Relaxed surfaces of BaRh5Sb3 (Cmcm)

Miller indices refer to the conventional cell with roughly a = 4.2 Å, b = 13.5 Å, c = 13.3 Å. A slab's termination, or an adsorbate's site, needn't be the most stable one. Unless it was free, the lattice is the bulk crystal's, which may come from another functional.

A (001) slab (4 Ba, 20 Rh and 12 Sb atoms), relaxed in RPBE:
36
Lattice="7.1096 0 0 -2.538 8.1076 0 0 0 29.1594" pbc="T T F"
Ba 3.149 3.036 8.3
Sb -0.264 4.413 8.289
Rh 0.201 2.125 9.485
Rh -1.203 6.537 9.455
Rh 1.277 4.831 10.435
Rh 2.504 0.797 10.617
Sb 3.674 5.734 10.593
Sb 4.99 1.426 10.671
Rh 5.766 4.048 10.973
Rh 0.046 0.027 11.379
Sb 0.955 2.596 11.881
Sb -0.327 6.502 11.858
Rh 3.406 3.324 12.157
Rh 2.101 7.297 12.193
Rh 5.794 1.926 13.096
Rh 4.555 5.792 13.081
Ba 2.4 0.755 14.505
Sb 3.416 7.758 14.491
Sb 4.685 3.704 14.669
Ba 1.131 4.808 14.654
Rh 5.824 1.738 16.078
Rh 4.525 5.98 16.064
Rh 3.37 3.243 16.966
Rh 2.137 7.378 17.002
Sb 0.942 2.449 17.302
Sb -0.314 6.65 17.279
Rh -1.223 4.081 17.78
Rh 4.497 8.102 18.186
Rh 1.235 4.85 18.542
Sb 3.721 5.48 18.488
Sb 4.943 1.68 18.567
Rh 2.546 0.777 18.724
Rh 0.066 2.483 19.704
Rh -1.068 6.179 19.675
Sb 1.005 0.359 20.87
Ba 1.88 7.09 20.859

A (001) slab with CO added as an adsorbate (4 Ba, 1 C, 1 O, 20 Rh and 12 Sb atoms), relaxed in RPBE with the first 26 atoms held:
38
Lattice="7.1096 0 0 -2.538 8.1076 0 0 0 29.1594" pbc="T T F"
Sb -0.264 4.413 7.039
Ba 3.149 3.036 7.05
Rh 0.201 2.125 8.235
Rh -1.203 6.537 8.205
Rh 1.277 4.831 9.185
Sb 3.674 5.734 9.343
Rh 2.504 0.797 9.367
Sb 4.99 1.426 9.421
Rh 5.766 4.048 9.723
Rh 0.046 0.027 10.129
Sb 0.955 2.596 10.631
Sb -0.327 6.502 10.608
Rh 3.406 3.324 10.907
Rh 2.101 7.297 10.943
Rh 5.794 1.926 11.846
Rh 4.555 5.792 11.831
Sb 3.416 7.758 13.241
Ba 2.4 0.755 13.255
Sb 4.685 3.704 13.419
Ba 1.131 4.808 13.404
Rh 5.824 1.738 14.828
Rh 4.525 5.98 14.814
Rh 3.37 3.243 15.716
Rh 2.137 7.378 15.752
Sb -0.314 6.65 16.029
Sb 0.942 2.449 16.052
Rh -1.217 4.082 16.484
Rh 4.5 8.103 17.018
Sb 4.969 1.677 17.323
Rh 1.284 4.856 17.331
Sb 3.756 5.511 17.252
Rh 2.565 0.793 17.43
Rh 0.111 2.625 18.516
Rh -0.951 6.08 18.475
C 0.393 4.574 19.191
Sb 1.04 0.362 19.553
Ba 2.027 7.16 19.773
O 0.859 4.808 20.33
